Relaxed structures: Pm-3m VIr3(110) on P63/mmc C(0001)

4 cells of VIr3(110) on 15 of C(0001), with [001] along [11-20]; the film is strained by −1.0% and −3.0% in the plane and +1.3% along its normal. The learned potential PET-MAD placed the film on the substrate, for up to three pairs of terminations. DFT then relaxed up to 6 Å on each side of the interface, with the rest of the substrate held and the rest of the film rigid, and the same atoms of each slab alone.

The strained slab of Pm-3m VIr3(110) alone (60 Ir and 20 V atoms), relaxed in r2SCAN+rVV10:
80
Lattice="-7.368 0 0 3.684 -10.6348 0 0 0 25.6" pbc="T T F"
Ir -2.957 -8.343 6.766
Ir 0.727 -8.343 6.766
Ir -2.961 -5.78 6.765
Ir 0.723 -5.78 6.765
Ir -2.957 -3.026 6.766
Ir 0.727 -3.026 6.766
Ir -6.646 -0.462 6.765
Ir -2.961 -0.462 6.765
V -4.801 -7.061 7.947
V -1.117 -7.061 7.947
V -4.801 -1.744 7.947
V -1.117 -1.744 7.947
Ir -1.117 -9.721 8.039
Ir 2.567 -9.721 8.039
Ir -4.801 -4.404 8.039
Ir -1.117 -4.404 8.039
Ir -2.962 -8.398 9.415
Ir 0.722 -8.398 9.415
Ir -2.957 -5.726 9.415
Ir 0.727 -5.726 9.415
Ir -2.962 -3.08 9.415
Ir 0.722 -3.08 9.415
Ir -6.641 -0.409 9.415
Ir -2.957 -0.409 9.415
V -1.117 -9.721 10.719
V 2.567 -9.721 10.719
V -4.801 -4.403 10.719
V -1.117 -4.403 10.719
Ir -4.801 -7.062 10.783
Ir -1.117 -7.062 10.784
Ir -4.801 -1.744 10.784
Ir -1.117 -1.744 10.784
Ir -2.959 -8.391 12.108
Ir 0.725 -8.391 12.108
Ir -2.959 -5.733 12.108
Ir 0.725 -5.733 12.108
Ir -2.959 -3.074 12.108
Ir 0.725 -3.074 12.108
Ir -6.643 -0.415 12.108
Ir -2.959 -0.415 12.108
Ir -1.117 -9.721 13.469
Ir 2.567 -9.721 13.469
V -4.801 -7.062 13.469
V -1.117 -7.062 13.469
Ir -4.801 -4.403 13.469
Ir -1.117 -4.403 13.469
V -4.801 -1.744 13.469
V -1.117 -1.744 13.469
Ir -2.96 -8.389 14.826
Ir 0.724 -8.389 14.826
Ir -2.96 -5.735 14.824
Ir 0.724 -5.735 14.824
Ir -2.96 -3.072 14.826
Ir 0.724 -3.072 14.826
Ir -6.644 -0.417 14.824
Ir -2.96 -0.417 14.824
V -1.114 -9.72 16.182
V 2.57 -9.72 16.182
Ir -4.802 -7.062 16.203
Ir -1.118 -7.062 16.203
V -4.798 -4.403 16.182
V -1.114 -4.403 16.182
Ir -4.802 -1.745 16.203
Ir -1.118 -1.745 16.203
Ir -2.96 -8.39 17.607
Ir 0.724 -8.39 17.607
Ir -2.96 -5.735 17.605
Ir 0.724 -5.735 17.605
Ir -2.96 -3.072 17.607
Ir 0.724 -3.072 17.607
Ir -6.644 -0.417 17.605
Ir -2.96 -0.417 17.605
V -4.799 -7.058 18.705
V -1.115 -7.058 18.705
V -4.799 -1.74 18.705
V -1.115 -1.74 18.705
Ir -1.117 -9.723 18.822
Ir 2.567 -9.723 18.822
Ir -4.801 -4.406 18.822
Ir -1.117 -4.406 18.822

The interface (120 C, 60 Ir and 20 V atoms), relaxed in r2SCAN+rVV10:
200
Lattice="-7.368 0 0 3.684 -10.6348 0 0 0 38.4" pbc="T T F"
C -3.703 -9.221 6.829
C -1.247 -9.221 6.829
C 1.209 -9.221 6.829
C -2.475 -8.512 6.829
C -0.019 -8.512 6.829
C 2.437 -8.512 6.829
C -2.475 -7.094 6.829
C -0.019 -7.094 6.829
C 2.437 -7.094 6.829
C -3.703 -6.386 6.829
C -1.247 -6.386 6.829
C 1.209 -6.386 6.829
C -3.703 -4.967 6.829
C -1.247 -4.967 6.829
C 1.209 -4.967 6.829
C -4.931 -4.259 6.829
C -2.475 -4.259 6.829
C -0.019 -4.259 6.829
C -4.931 -2.84 6.829
C -2.475 -2.84 6.829
C -0.019 -2.84 6.829
C -6.159 -2.132 6.829
C -3.703 -2.132 6.829
C -1.247 -2.132 6.829
C -6.159 -0.713 6.829
C -3.703 -0.713 6.829
C -1.247 -0.713 6.829
C -4.931 -0.005 6.829
C -2.475 -0.005 6.829
C -0.019 -0.005 6.829
C -2.462 -9.928 10.332
C -0.006 -9.928 10.332
C 2.45 -9.928 10.332
C -2.462 -8.51 10.332
C -0.006 -8.51 10.332
C 2.45 -8.51 10.332
C -3.69 -7.801 10.332
C -1.234 -7.801 10.332
C 1.222 -7.801 10.332
C -3.69 -6.383 10.332
C -1.234 -6.383 10.332
C 1.222 -6.383 10.332
C -4.918 -5.674 10.332
C -2.462 -5.674 10.332
C -0.006 -5.674 10.332
C -4.918 -4.256 10.332
C -2.462 -4.256 10.332
C -0.006 -4.256 10.332
C -3.69 -3.547 10.332
C -1.234 -3.547 10.332
C 1.222 -3.547 10.332
C -6.146 -2.129 10.332
C -3.69 -2.129 10.332
C -1.234 -2.129 10.332
C -4.918 -1.42 10.332
C -2.462 -1.42 10.332
C -0.006 -1.42 10.332
C -4.918 -0.002 10.332
C -2.462 -0.002 10.332
C -0.006 -0.002 10.332
C -4.866 -7.089 13.649
C -3.636 -10.633 13.704
C -3.635 -9.216 13.675
C -1.181 -9.217 13.676
C 1.277 -9.217 13.676
C -2.408 -8.505 13.665
C 0.048 -8.508 13.665
C 2.504 -8.507 13.66
C -2.407 -7.087 13.652
C 0.049 -7.091 13.652
C -3.637 -6.381 13.652
C -1.178 -6.38 13.654
C 1.275 -6.378 13.653
C -3.636 -4.963 13.673
C -1.18 -4.963 13.676
C 1.275 -4.961 13.674
C -4.864 -4.254 13.687
C -2.408 -4.254 13.689
C 0.047 -4.253 13.689
C -4.863 -2.837 13.712
C -2.409 -2.837 13.713
C 0.048 -2.835 13.712
C -6.091 -2.128 13.718
C -3.636 -2.125 13.717
C -1.182 -2.128 13.715
C -6.093 -0.711 13.713
C -3.636 -0.708 13.712
C -1.179 -0.711 13.714
C -4.865 0.001 13.701
C -2.407 0 13.704
C 2.611 -8.45 16.841
C -4.761 -5.612 16.843
C -2.298 -8.434 16.947
C 0.147 -8.437 16.944
C -3.54 -7.732 16.865
C -1.075 -7.741 16.861
C 1.391 -7.737 16.863
C -3.539 -6.322 16.868
C -1.075 -6.325 16.87
C 1.388 -6.327 16.868
C -1.075 -10.579 16.999
C 2.608 -9.847 17.014
C -2.295 -5.624 16.955
C 0.145 -5.628 16.952
C -4.758 -4.216 17.017
C -1.073 -3.483 17.005
C -2.289 -9.855 17.072
C 0.139 -9.857 17.064
C -2.289 -4.202 17.076
C 0.142 -4.206 17.083
C -5.986 -2.058 17.146
C -3.532 -2.059 17.146
C -1.076 -2.079 17.088
C -2.301 -1.366 17.144
C 0.149 -1.366 17.146
C -4.759 -1.349 17.086
C -3.536 -10.558 17.177
C 1.386 -10.558 17.17
C -5.979 -3.501 17.178
C -3.538 -3.502 17.174
Ir -2.907 -9.723 19.265
Ir 0.775 -9.725 19.266
V -2.896 -7.006 19.308
V 0.762 -7.016 19.311
Ir -2.909 -4.301 19.269
Ir 0.775 -4.302 19.268
V -6.594 -1.695 19.385
V -2.908 -1.696 19.389
Ir 2.618 -8.323 20.491
Ir -4.751 -5.699 20.493
Ir -1.064 -8.361 20.563
Ir -1.069 -5.661 20.569
Ir -4.746 -3.042 20.646
Ir -1.063 -3.007 20.579
Ir -4.753 -0.381 20.581
Ir -1.071 -0.346 20.645
Ir -2.91 -7.013 21.929
Ir 0.778 -7.012 21.929
V -2.91 -9.666 21.98
V 0.78 -9.665 21.979
V -2.913 -4.357 21.982
V 0.778 -4.356 21.983
Ir -6.592 -1.694 21.99
Ir -2.908 -1.694 21.988
Ir -1.064 -8.335 23.333
Ir 2.618 -8.334 23.333
Ir -4.75 -5.689 23.332
Ir -1.068 -5.688 23.333
Ir -1.063 -3.03 23.345
Ir -4.753 -0.358 23.345
Ir -4.749 -3.019 23.358
Ir -1.067 -0.368 23.357
Ir -2.908 -9.67 24.704
Ir 0.776 -9.67 24.704
V -2.908 -7.011 24.704
V 0.776 -7.011 24.704
Ir -2.908 -4.353 24.704
Ir 0.776 -4.353 24.704
V -6.592 -1.694 24.704
V -2.908 -1.694 24.704
Ir -1.066 -8.341 26.065
Ir 2.618 -8.341 26.065
Ir -4.75 -5.682 26.065
Ir -1.066 -5.682 26.065
Ir -4.75 -3.023 26.065
Ir -1.066 -3.023 26.065
Ir -4.75 -0.364 26.065
Ir -1.066 -0.364 26.065
V -2.907 -9.672 27.448
V 0.777 -9.672 27.448
Ir -2.907 -7.01 27.395
Ir 0.777 -7.01 27.395
V -2.907 -4.355 27.448
V 0.777 -4.355 27.448
Ir -6.591 -1.692 27.395
Ir -2.907 -1.692 27.395
Ir -1.066 -8.343 28.753
Ir 2.618 -8.343 28.753
Ir -4.749 -5.68 28.755
Ir -1.065 -5.68 28.755
Ir -4.75 -3.026 28.753
Ir -1.066 -3.026 28.753
Ir -4.749 -0.363 28.755
Ir -1.065 -0.363 28.755
Ir -2.906 -9.668 30.102
Ir 0.778 -9.668 30.102
Ir -2.906 -4.351 30.102
Ir 0.778 -4.351 30.102
V -2.907 -7.013 30.243
V 0.777 -7.013 30.243
V -6.591 -1.696 30.243
V -2.907 -1.696 30.243
Ir -1.063 -8.3 31.395
Ir 2.621 -8.3 31.395
Ir -4.749 -5.722 31.395
Ir -1.065 -5.722 31.395
Ir -4.747 -2.982 31.395
Ir -1.063 -2.982 31.395
Ir -4.749 -0.405 31.395
Ir -1.065 -0.405 31.395

The strained slab of Pm-3m VIr3(110) alone (60 Ir and 20 V atoms), relaxed in r2SCAN+rVV10:
80
Lattice="-7.368 0 0 3.684 -10.6348 0 0 0 25.6" pbc="T T F"
Ir -2.883 -9.644 6.758
Ir 0.801 -9.644 6.758
Ir -2.883 -4.327 6.758
Ir 0.801 -4.327 6.758
V -2.883 -6.986 6.9
V 0.801 -6.986 6.9
V -6.567 -1.668 6.9
V -2.883 -1.668 6.9
Ir -1.04 -8.311 7.952
Ir 2.644 -8.311 7.952
Ir -4.727 -5.661 7.95
Ir -1.043 -5.661 7.95
Ir -4.724 -2.994 7.952
Ir -1.04 -2.994 7.952
Ir -4.727 -0.343 7.95
Ir -1.043 -0.343 7.95
V -2.883 -9.644 9.422
V 0.801 -9.644 9.422
Ir -2.883 -6.985 9.384
Ir 0.801 -6.985 9.384
V -2.883 -4.326 9.422
V 0.801 -4.326 9.422
Ir -6.567 -1.668 9.384
Ir -2.883 -1.668 9.384
Ir -1.039 -8.314 10.766
Ir 2.645 -8.314 10.766
Ir -4.727 -5.657 10.766
Ir -1.043 -5.657 10.766
Ir -4.723 -2.996 10.766
Ir -1.039 -2.996 10.766
Ir -4.727 -0.339 10.766
Ir -1.043 -0.339 10.766
Ir -2.883 -9.644 12.132
Ir 0.801 -9.644 12.132
V -2.883 -6.985 12.132
V 0.801 -6.985 12.132
Ir -2.883 -4.327 12.132
Ir 0.801 -4.327 12.132
V -6.567 -1.668 12.132
V -2.883 -1.668 12.132
Ir -1.041 -8.315 13.493
Ir 2.643 -8.315 13.493
Ir -4.725 -5.656 13.493
Ir -1.041 -5.656 13.493
Ir -4.725 -2.997 13.493
Ir -1.041 -2.997 13.493
Ir -4.725 -0.338 13.493
Ir -1.041 -0.338 13.493
Ir -2.882 -6.984 14.823
Ir 0.802 -6.984 14.823
Ir -6.566 -1.667 14.823
Ir -2.882 -1.667 14.823
V -2.882 -9.646 14.876
V 0.802 -9.646 14.876
V -2.882 -4.329 14.876
V 0.802 -4.329 14.876
Ir -1.041 -8.317 16.181
Ir 2.643 -8.317 16.181
Ir -4.724 -5.654 16.183
Ir -1.04 -5.654 16.183
Ir -4.725 -3 16.181
Ir -1.041 -3 16.181
Ir -4.724 -0.337 16.183
Ir -1.04 -0.337 16.183
Ir -2.881 -9.643 17.531
Ir 0.803 -9.643 17.531
Ir -2.881 -4.325 17.531
Ir 0.803 -4.325 17.531
V -2.882 -6.987 17.671
V 0.802 -6.987 17.671
V -6.566 -1.67 17.671
V -2.882 -1.67 17.671
Ir -1.038 -8.274 18.823
Ir 2.646 -8.274 18.823
Ir -4.724 -5.696 18.823
Ir -1.04 -5.696 18.823
Ir -4.722 -2.957 18.823
Ir -1.038 -2.957 18.823
Ir -4.724 -0.379 18.823
Ir -1.04 -0.379 18.823
